Relaxed surfaces of Cr2Ni5O8 (P-3)

Miller indices refer to the conventional cell with roughly a = 5.1 Å, c = 19.0 Å. A slab's termination, or an adsorbate's site, needn't be the most stable one. Unless it was free, the lattice is the bulk crystal's, which may come from another functional.

A (0001) slab (12 Cr, 30 Ni and 48 O atoms), relaxed in r2SCAN:
90
Lattice="5.0538 0 0 -2.5269 4.3767 0 0 0 51.6931" pbc="T T F"
Cr 0 2.918 7.673
O 1.658 0.059 8.085
O 4.174 1.407 8.085
O 1.749 2.911 8.085
Cr 0 0 9.138
Cr 2.527 1.459 9.162
O 3.446 0.117 10.35
O 0.906 1.334 10.35
O 3.229 2.925 10.35
Ni -0.816 1.499 11.545
Ni 1.637 2.92 11.545
Ni -0.821 4.334 11.545
O 0 0 12.759
O 2.527 1.459 12.758
O 0 2.918 12.771
Ni 3.372 0.006 13.972
Ni 0.846 1.453 13.972
Ni 3.362 2.917 13.972
O -0.841 1.46 15.183
O 1.683 2.918 15.183
O -0.842 4.376 15.183
Ni 0 0 16.393
Ni 2.527 1.459 16.394
Ni 0 2.918 16.392
O 3.368 0.001 17.603
O 0.844 1.459 17.603
O 3.369 2.917 17.603
Ni -0.835 1.461 18.814
Ni 1.679 2.923 18.814
Ni -0.844 4.37 18.814
O 0 0 20.018
O 2.527 1.459 20.014
O 0 2.918 20.036
Ni 3.354 0.049 21.241
Ni 0.892 1.447 21.241
Ni 3.334 2.88 21.241
O -0.7 1.419 22.434
O 1.648 3.061 22.434
O -0.948 4.273 22.434
Cr 0 2.918 23.519
Cr 0 0 23.729
O 0.778 1.553 24.734
O -1.571 2.927 24.734
O 0.793 4.274 24.734
Cr 2.527 1.459 25.639
Cr 0 2.918 26.055
O 1.734 0.103 26.961
O 4.098 1.45 26.961
O 1.749 2.824 26.961
Cr 0 0 27.966
Cr 2.527 1.459 28.175
O 3.475 0.103 29.261
O 0.879 1.315 29.261
O 3.227 2.958 29.261
Ni -0.807 1.496 30.454
Ni 1.635 2.929 30.454
Ni -0.827 4.328 30.454
O 0 0 31.677
O 2.527 1.459 31.659
O 0 2.918 31.681
Ni 3.371 0.007 32.881
Ni 0.847 1.454 32.881
Ni 3.362 2.916 32.881
O -0.842 1.46 34.091
O 1.683 2.918 34.091
O -0.842 4.376 34.091
Ni 0 0 35.301
Ni 2.527 1.459 35.303
Ni 0 2.918 35.301
O 3.369 0.001 36.512
O 0.844 1.459 36.512
O 3.368 2.917 36.512
Ni -0.836 1.459 37.722
Ni 1.681 2.923 37.722
Ni -0.845 4.371 37.722
O 0 0 38.935
O 2.527 1.459 38.923
O 0 2.918 38.936
Ni 3.348 0.042 40.149
Ni 0.89 1.456 40.149
Ni 3.343 2.878 40.149
O -0.703 1.451 41.344
O 1.621 3.043 41.344
O -0.919 4.26 41.344
Cr 0 2.918 42.532
Cr 0 0 42.556
O 0.778 1.466 43.609
O -1.647 2.97 43.609
O 0.869 4.318 43.609
Cr 2.527 1.459 44.021
